Relaxed surfaces of Ni26In8N8Ga3Pd2Mg (Pm)

Miller indices refer to the conventional cell with roughly a = 7.7 Å, b = 7.5 Å, c = 10.0 Å, beta = 100.8°. A slab's termination, or an adsorbate's site, needn't be the most stable one. Unless it was free, the lattice is the bulk crystal's, which may come from another functional.

A (001) slab with H added as an adsorbate (Ga3HIn8MgN8Ni26Pd2), relaxed in RPBE with the first 32 atoms held:
49
Lattice="7.6705 0 0 0 7.8064 0 0 0 22.4904" pbc="T T F"
N 1.917 7.794 5.942
N 5.753 7.794 5.942
Ni 3.835 0.049 6.035
Ni 1.975 1.945 6.042
Ni 5.696 1.945 6.042
N 1.918 3.896 5.964
N 5.753 3.896 5.964
Ni 0 7.735 6.041
Ni 3.835 3.84 6.052
Ni 0 3.952 6.051
Ni 1.858 5.842 6.061
Ni 5.812 5.842 6.061
In 3.835 1.946 7.948
In 0 1.951 7.878
In 3.835 5.842 7.889
Ni 1.907 7.793 7.935
Ni 5.763 7.793 7.935
Ni 1.918 3.898 7.98
Ni 5.752 3.898 7.98
In 0 5.836 7.978
Ni 1.932 1.936 9.839
Ni 5.739 1.936 9.839
Ni 1.968 5.847 9.941
Ni 5.703 5.847 9.941
Ni 0 7.798 9.933
N 1.917 7.799 9.889
N 5.753 7.799 9.889
Ni 0 3.907 9.996
N 1.915 3.887 9.955
N 5.755 3.887 9.955
Ni 3.835 7.744 9.993
Ni 3.835 3.96 10.069
Ni 1.906 0.131 11.786
Ni 5.738 0.148 11.792
Ga 3.873 1.923 11.846
Ni 5.775 3.604 11.824
Ni 1.919 3.731 11.823
Ga 3.806 5.871 11.804
Ga 0.01 1.913 11.921
In 7.668 5.86 11.92
Ni 1.995 1.918 13.56
Pd 5.554 5.75 13.674
Ni 5.841 1.954 13.776
Pd 2.091 5.842 13.753
Mg 7.609 0.048 14.157
In 3.879 0.113 14.278
In 3.833 3.701 14.299
In 0.04 3.836 14.325
H 6.387 1.432 15.132

A (001) slab with H added as an adsorbate (Ga3HIn8MgN8Ni26Pd2), relaxed in RPBE with the first 28 atoms held:
49
Lattice="7.6705 0 0 0 7.8064 0 0 0 22.4904" pbc="T T F"
In 0 3.727 5.625
In 3.835 0.144 5.659
In 3.835 3.724 5.711
Mg 0 0.074 5.866
Pd 2.105 5.836 6.247
Pd 5.565 5.836 6.247
Ni 1.95 1.93 6.396
Ni 5.721 1.93 6.396
In 0 5.828 8.037
Ga 0 1.931 8.086
Ni 1.915 0.131 8.207
Ni 5.756 0.131 8.207
Ga 3.835 1.921 8.151
Ni 1.918 3.724 8.172
Ni 5.752 3.724 8.172
Ga 3.835 5.879 8.165
Ni 3.835 3.96 9.921
Ni 0 3.907 9.994
N 1.915 3.887 10.036
N 5.755 3.887 10.036
Ni 1.968 5.847 10.05
Ni 5.703 5.847 10.05
Ni 3.835 7.744 9.998
Ni 0 7.798 10.058
N 1.917 7.799 10.102
N 5.753 7.799 10.102
Ni 1.932 1.936 10.152
Ni 5.739 1.936 10.152
Ni 5.739 3.908 11.888
Ni 1.917 3.901 12.021
In 3.852 1.967 12.091
In 7.645 1.98 12.113
In 3.852 5.828 12.102
In 7.646 5.82 12.062
Ni 1.895 7.797 12.061
Ni 5.761 7.799 12.066
Ni 1.896 5.844 13.934
Ni 3.832 0.007 13.963
Ni 1.93 1.951 13.952
Ni 5.734 1.953 14.006
N 1.915 3.9 14.021
Ni 3.842 3.881 13.988
Ni 7.659 3.92 13.993
Ni 5.77 5.841 13.99
N 1.914 7.799 14.039
N 5.749 7.799 14.05
Ni 7.666 7.784 13.953
N 5.75 3.9 14.589
H 5.747 3.906 15.621

A (001) slab with OH added as an adsorbate (Ga3HIn8MgN8Ni26OPd2), relaxed in RPBE with the first 32 atoms held:
50
Lattice="7.6705 0 0 0 7.8064 0 0 0 22.4904" pbc="T T F"
N 1.917 7.794 5.942
N 5.753 7.794 5.942
Ni 3.835 0.049 6.035
Ni 1.975 1.945 6.042
Ni 5.696 1.945 6.042
N 1.918 3.896 5.964
N 5.753 3.896 5.964
Ni 0 7.735 6.041
Ni 3.835 3.84 6.052
Ni 0 3.952 6.051
Ni 1.858 5.842 6.061
Ni 5.812 5.842 6.061
In 3.835 1.946 7.948
In 0 1.951 7.878
In 3.835 5.842 7.889
Ni 1.907 7.793 7.935
Ni 5.763 7.793 7.935
Ni 1.918 3.898 7.98
Ni 5.752 3.898 7.98
In 0 5.836 7.978
Ni 1.932 1.936 9.839
Ni 5.739 1.936 9.839
Ni 1.968 5.847 9.941
Ni 5.703 5.847 9.941
Ni 0 7.798 9.933
N 1.917 7.799 9.889
N 5.753 7.799 9.889
Ni 0 3.907 9.996
N 1.915 3.887 9.955
N 5.755 3.887 9.955
Ni 3.835 7.744 9.993
Ni 3.835 3.96 10.069
Ni 1.895 0.136 11.781
Ni 5.75 0.183 11.808
Ga 3.869 1.931 11.841
Ni 5.787 3.569 11.826
Ni 1.923 3.734 11.82
Ga 3.8 5.865 11.775
In 7.658 5.877 11.911
Ga 0.02 1.899 11.964
Ni 2.015 1.917 13.56
Pd 5.52 5.721 13.639
Pd 2.108 5.835 13.727
Ni 5.838 2.009 13.799
In 3.871 0.1 14.234
Mg 0.057 7.769 14.238
In 3.809 3.693 14.323
In 0.089 3.883 14.276
O 6.475 0.901 15.429
H 6.738 1.485 16.157

A (001) slab with OH added as an adsorbate (Ga3HIn8MgN8Ni26OPd2), relaxed in RPBE with the first 32 atoms held:
50
Lattice="7.6705 0 0 0 7.8064 0 0 0 22.4904" pbc="T T F"
N 1.917 7.794 5.942
N 5.753 7.794 5.942
Ni 3.835 0.049 6.035
Ni 1.975 1.945 6.042
Ni 5.696 1.945 6.042
N 1.918 3.896 5.964
N 5.753 3.896 5.964
Ni 0 7.735 6.041
Ni 3.835 3.84 6.052
Ni 0 3.952 6.051
Ni 1.858 5.842 6.061
Ni 5.812 5.842 6.061
In 3.835 1.946 7.948
In 0 1.951 7.878
In 3.835 5.842 7.889
Ni 1.907 7.793 7.935
Ni 5.763 7.793 7.935
Ni 1.918 3.898 7.98
Ni 5.752 3.898 7.98
In 0 5.836 7.978
Ni 1.932 1.936 9.839
Ni 5.739 1.936 9.839
Ni 1.968 5.847 9.941
Ni 5.703 5.847 9.941
Ni 0 7.798 9.933
N 1.917 7.799 9.889
N 5.753 7.799 9.889
Ni 0 3.907 9.996
N 1.915 3.887 9.955
N 5.755 3.887 9.955
Ni 3.835 7.744 9.993
Ni 3.835 3.96 10.069
Ni 1.906 0.171 11.797
Ni 5.753 0.17 11.794
Ga 3.832 1.944 11.823
Ni 1.899 3.699 11.819
Ni 5.767 3.72 11.821
Ga 3.862 5.871 11.757
Ga 7.662 1.89 11.913
In 7.668 5.847 11.966
Ni 1.887 1.941 13.626
Ni 5.758 1.946 13.615
Pd 2.227 5.813 13.65
Pd 5.438 5.824 13.689
In 3.822 0.201 14.273
In 3.831 3.667 14.29
Mg 7.648 7.802 14.316
In 7.652 3.73 14.38
O 7.432 6.167 15.433
H 7.168 6.165 16.367
